Relaxed structures from a DFT study of these cases:
- Mg in place of one Si atom in the top plane of the Si-terminated tetragonal MoSi2(112) surface
- Mg in place of one Si atom 0.5 Å below the Si-terminated tetragonal MoSi2(112) surface
- Mg in place of one Si atom 2.5 Å below the Si-terminated tetragonal MoSi2(112) surface
- Mg in place of one Si atom 4.4 Å below the Si-terminated tetragonal MoSi2(112) surface

They can include metastable forms, forms that only their symmetry keeps from distorting, and reference structures, such as a clean host or a free molecule. Many lattices were held, and may come from another functional. Learned potentials proposed many of the starting structures, and made any amorphous part.

A slab (1 Mg, 20 Mo and 47 Si atoms), relaxed in rev-vdW-DF2 with the first 20 atoms held:
68
Lattice="9.0932 0 0 -4.5466 9.0856 0 0 0 24" pbc="T T F"
Si 2.273 3.452 5.5
Si 6.82 3.452 5.5
Si -2.273 7.995 5.5
Si 2.273 7.995 5.5
Si 0 2.289 6.172
Si 4.546 2.289 6.172
Si 0 6.832 6.172
Si 4.546 6.832 6.172
Mo 2.273 1.168 6.82
Mo 6.82 1.168 6.82
Mo -2.273 5.711 6.82
Mo 2.273 5.711 6.82
Si 0 0.047 7.468
Si 4.546 0.047 7.468
Si 0 4.59 7.468
Si 4.546 4.59 7.468
Si 2.273 3.426 8.141
Si 6.82 3.426 8.141
Si -2.273 7.969 8.141
Si 2.273 7.969 8.141
Mo 0.002 2.294 8.788
Mo 4.546 2.293 8.788
Mo -0.001 6.834 8.786
Mo 4.548 6.834 8.786
Si 2.273 1.163 9.405
Si 6.82 1.162 9.406
Si -2.273 5.703 9.402
Si 2.274 5.701 9.404
Si 0 0.009 10.1
Si 4.548 0.008 10.1
Si 0.003 4.548 10.105
Si 4.544 4.548 10.104
Mo 6.819 3.421 10.735
Mo -2.272 7.964 10.737
Mo 2.272 7.961 10.728
Mo 2.274 3.419 10.756
Si 0.004 2.305 11.448
Si 4.542 2.305 11.447
Si 0.003 6.843 11.432
Si 4.548 6.844 11.434
Si 2.274 1.146 12.073
Si 6.82 1.137 12.077
Si -2.273 5.682 12.077
Si 2.275 5.675 12.073
Mo 4.561 0.009 12.7
Mo 9.076 0.01 12.696
Mo -0.008 4.56 12.718
Mo 4.555 4.56 12.719
Si 6.823 3.383 13.28
Si -2.266 7.947 13.294
Si 2.285 7.938 13.289
Si 2.269 3.404 13.395
Si -0.015 6.825 14.181
Si 4.539 6.83 14.187
Si 0.035 2.303 14.289
Si 4.508 2.301 14.271
Mo 2.27 1.033 14.579
Mo 6.819 1.11 14.636
Mo -2.271 5.657 14.63
Mo 2.276 5.709 14.612
Si 4.493 0.031 15.301
Si 9.054 0.024 15.292
Si 0.011 4.591 15.335
Si 4.525 4.592 15.334
Si 6.78 3.35 15.718
Si 2.062 7.887 15.748
Si -2.445 7.874 15.752
Mg 2.265 3.264 16.192

A slab (1 Mg, 20 Mo and 47 Si atoms), relaxed in rev-vdW-DF2 with the first 20 atoms held:
68
Lattice="9.0932 0 0 -4.5466 9.0856 0 0 0 24" pbc="T T F"
Si 2.273 3.452 5.5
Si 6.82 3.452 5.5
Si -2.273 7.995 5.5
Si 2.273 7.995 5.5
Si 0 2.289 6.172
Si 4.546 2.289 6.172
Si 0 6.832 6.172
Si 4.546 6.832 6.172
Mo 2.273 1.168 6.82
Mo 6.82 1.168 6.82
Mo -2.273 5.711 6.82
Mo 2.273 5.711 6.82
Si 0 0.047 7.468
Si 4.546 0.047 7.468
Si 0 4.59 7.468
Si 4.546 4.59 7.468
Si 2.273 3.426 8.141
Si 6.82 3.426 8.141
Si -2.273 7.969 8.141
Si 2.273 7.969 8.141
Mo 0 2.296 8.788
Mo 4.547 2.293 8.791
Mo 0 6.834 8.79
Mo 4.547 6.836 8.789
Si 2.274 1.161 9.401
Si 6.818 1.162 9.401
Si -2.27 5.703 9.405
Si 2.271 5.703 9.404
Si 0 0.006 10.093
Si 4.547 0.004 10.098
Si 4.547 4.545 10.097
Si 0 4.555 10.132
Mo 2.276 3.421 10.748
Mo 6.815 3.421 10.749
Mo -2.278 7.966 10.739
Mo 2.277 7.966 10.738
Si -0.001 2.3 11.403
Si 4.545 2.307 11.429
Si 0.002 6.841 11.431
Si 4.549 6.84 11.425
Si 2.282 1.148 12.074
Si 6.81 1.149 12.076
Si -2.276 5.685 12.074
Si 2.276 5.684 12.072
Mo -0.001 0.026 12.7
Mo 4.544 0.004 12.709
Mo 0 4.558 12.723
Mo 4.547 4.556 12.726
Si 2.236 3.431 13.34
Si 6.855 3.428 13.34
Si -2.267 7.946 13.301
Si 2.287 7.946 13.297
Si -0.002 2.234 14.059
Si 4.543 2.277 14.153
Si -0.019 6.781 14.161
Si 4.532 6.844 14.182
Mo 2.278 1.122 14.63
Mo 6.806 1.12 14.633
Mo -2.35 5.671 14.62
Mo 2.347 5.676 14.618
Si 4.49 0.028 15.298
Si 9.034 0.047 15.293
Si 4.537 4.54 15.331
Si 2.387 3.364 15.777
Si 6.67 3.363 15.778
Si -2.518 7.883 15.77
Si 2.047 7.872 15.76
Mg -0.01 4.689 15.914

A slab (1 Mg, 20 Mo and 47 Si atoms), relaxed in rev-vdW-DF2 with the first 20 atoms held:
68
Lattice="9.0932 0 0 -4.5466 9.0856 0 0 0 24" pbc="T T F"
Si 2.273 3.452 5.5
Si 6.82 3.452 5.5
Si -2.273 7.995 5.5
Si 2.273 7.995 5.5
Si 0 2.289 6.172
Si 4.546 2.289 6.172
Si 0 6.832 6.172
Si 4.546 6.832 6.172
Mo 2.273 1.168 6.82
Mo 6.82 1.168 6.82
Mo -2.273 5.711 6.82
Mo 2.273 5.711 6.82
Si 0 0.047 7.468
Si 4.546 0.047 7.468
Si 0 4.59 7.468
Si 4.546 4.59 7.468
Si 2.273 3.426 8.141
Si 6.82 3.426 8.141
Si -2.273 7.969 8.141
Si 2.273 7.969 8.141
Mo -0.003 2.298 8.782
Mo 4.55 2.298 8.78
Mo 0.008 6.831 8.783
Mo 4.539 6.831 8.783
Si 2.273 1.16 9.406
Si 6.819 1.159 9.402
Si -2.273 5.7 9.4
Si 2.274 5.704 9.41
Si -0.001 0.01 10.099
Si 4.548 0.011 10.097
Si 0.002 4.556 10.106
Si 4.544 4.556 10.106
Mo 2.271 3.409 10.745
Mo 6.819 3.429 10.745
Mo -2.274 7.965 10.666
Mo 2.273 7.952 10.736
Si 0.005 2.298 11.428
Si 4.541 2.3 11.428
Si -0.031 6.867 11.463
Si 4.585 6.866 11.463
Si 2.273 1.103 12.101
Si 6.82 1.148 12.073
Si -2.276 5.632 12.083
Si 2.272 5.681 12.071
Mo 4.613 0.065 12.688
Mo 9.027 0.054 12.699
Mo 0.006 4.549 12.73
Mo 4.533 4.552 12.727
Si 2.272 3.38 13.304
Si 6.82 3.385 13.319
Mg -2.24 7.877 13.317
Si 2.289 7.937 13.294
Si -0.025 2.28 14.179
Si 4.529 2.277 14.202
Si -0.03 6.76 14.233
Si 4.515 6.795 14.208
Mo 2.269 5.649 14.636
Mo 6.812 1.102 14.655
Mo 2.256 1.153 14.685
Mo -2.287 5.554 14.727
Si 4.401 0.008 15.282
Si 9.025 0.07 15.316
Si -0.03 4.523 15.34
Si 4.479 4.54 15.326
Si 1.907 7.862 15.734
Si 2.125 3.332 15.783
Si 6.63 3.281 15.795
Si -2.722 7.809 15.804

A slab (1 Mg, 20 Mo and 47 Si atoms), relaxed in rev-vdW-DF2 with the first 20 atoms held:
68
Lattice="9.0932 0 0 -4.5466 9.0856 0 0 0 24" pbc="T T F"
Si 2.273 3.452 5.5
Si 6.82 3.452 5.5
Si -2.273 7.995 5.5
Si 2.273 7.995 5.5
Si 0 2.289 6.172
Si 4.546 2.289 6.172
Si 0 6.832 6.172
Si 4.546 6.832 6.172
Mo 2.273 1.168 6.82
Mo 6.82 1.168 6.82
Mo -2.273 5.711 6.82
Mo 2.273 5.711 6.82
Si 0 0.047 7.468
Si 4.546 0.047 7.468
Si 0 4.59 7.468
Si 4.546 4.59 7.468
Si 2.273 3.426 8.141
Si 6.82 3.426 8.141
Si -2.273 7.969 8.141
Si 2.273 7.969 8.141
Mo -0.003 2.298 8.779
Mo 4.55 2.298 8.781
Mo 0.008 6.831 8.782
Mo 4.539 6.831 8.782
Si 2.273 1.159 9.406
Si 6.821 1.159 9.403
Si -2.274 5.7 9.4
Si 2.273 5.704 9.41
Si 0 0.01 10.096
Si 4.549 0.009 10.099
Si 0.004 4.556 10.107
Si 4.546 4.557 10.106
Mo 2.275 3.408 10.744
Mo 6.821 3.428 10.744
Mo -2.272 7.965 10.666
Mo 2.274 7.951 10.735
Si 0.006 2.3 11.43
Si 4.542 2.298 11.428
Si -0.039 6.865 11.466
Si 4.577 6.867 11.465
Si 2.274 1.101 12.101
Si 6.822 1.146 12.073
Si -2.273 5.63 12.082
Si 2.275 5.68 12.072
Mo 4.614 0.054 12.697
Mo 9.029 0.063 12.687
Mo 4.537 4.548 12.724
Mo 0.01 4.551 12.729
Si 2.279 3.378 13.303
Si 6.827 3.382 13.319
Mg -2.304 7.875 13.317
Si 2.258 7.936 13.294
Si 0.002 2.276 14.21
Si 4.557 2.282 14.187
Si 0.03 6.79 14.218
Si 4.576 6.757 14.238
Mo 2.279 5.647 14.637
Mo 6.829 1.102 14.656
Mo 2.295 1.15 14.686
Mo -2.266 5.552 14.727
Si 0.144 0.003 15.278
Si 4.613 0.051 15.305
Si 0.016 4.532 15.331
Si 4.522 4.509 15.327
Si 2.636 7.863 15.737
Si 2.214 3.331 15.787
Si 6.774 3.285 15.802
Si -1.838 7.809 15.81

A slab (1 Mg, 20 Mo and 47 Si atoms), relaxed in rev-vdW-DF2 with the first 20 atoms held:
68
Lattice="9.0932 0 0 -4.5466 9.0856 0 0 0 24" pbc="T T F"
Si 2.273 3.452 5.5
Si 6.82 3.452 5.5
Si -2.273 7.995 5.5
Si 2.273 7.995 5.5
Si 0 2.289 6.172
Si 4.546 2.289 6.172
Si 0 6.832 6.172
Si 4.546 6.832 6.172
Mo 2.273 1.168 6.82
Mo 6.82 1.168 6.82
Mo -2.273 5.711 6.82
Mo 2.273 5.711 6.82
Si 0 0.047 7.468
Si 4.546 0.047 7.468
Si 0 4.59 7.468
Si 4.546 4.59 7.468
Si 2.273 3.426 8.141
Si 6.82 3.426 8.141
Si -2.273 7.969 8.141
Si 2.273 7.969 8.141
Mo 0 2.304 8.71
Mo 4.547 2.281 8.773
Mo 0 6.824 8.791
Mo 4.546 6.842 8.784
Si 2.244 1.178 9.427
Si 6.85 1.178 9.427
Si -2.27 5.7 9.404
Si 2.27 5.7 9.404
Si 4.547 0.006 10.097
Si 0 4.513 10.119
Si 4.546 4.551 10.098
Si 4.548 9.079 10.115
Mo 2.338 3.454 10.722
Mo 6.753 3.454 10.725
Mo -2.268 7.954 10.743
Mo 2.266 7.954 10.744
Si 4.548 2.293 11.436
Si 0.002 6.837 11.425
Si 4.548 6.826 11.429
Mg 0.002 2.271 11.488
Si 2.283 1.111 12.095
Si 6.809 1.113 12.096
Si -2.283 5.68 12.081
Si 2.278 5.68 12.081
Mo 4.543 0.009 12.737
Mo 4.541 4.546 12.744
Mo -0.004 4.641 12.772
Mo 4.543 9.009 12.787
Si 2.238 3.386 13.264
Si 6.867 3.385 13.269
Si -2.263 7.922 13.305
Si 2.281 7.921 13.306
Si -0.028 2.269 14.249
Si 4.516 2.279 14.18
Si -0.031 6.805 14.185
Si 4.518 6.801 14.184
Mo 2.277 1.088 14.658
Mo 6.802 1.089 14.661
Mo -2.28 5.635 14.658
Mo 2.266 5.63 14.659
Si 4.479 0.03 15.346
Si 4.481 4.571 15.341
Si 9.016 0.014 15.381
Si -0.067 4.564 15.369
Si 2.03 3.3 15.724
Si 6.547 3.303 15.72
Si -2.553 7.843 15.75
Si 1.98 7.833 15.747
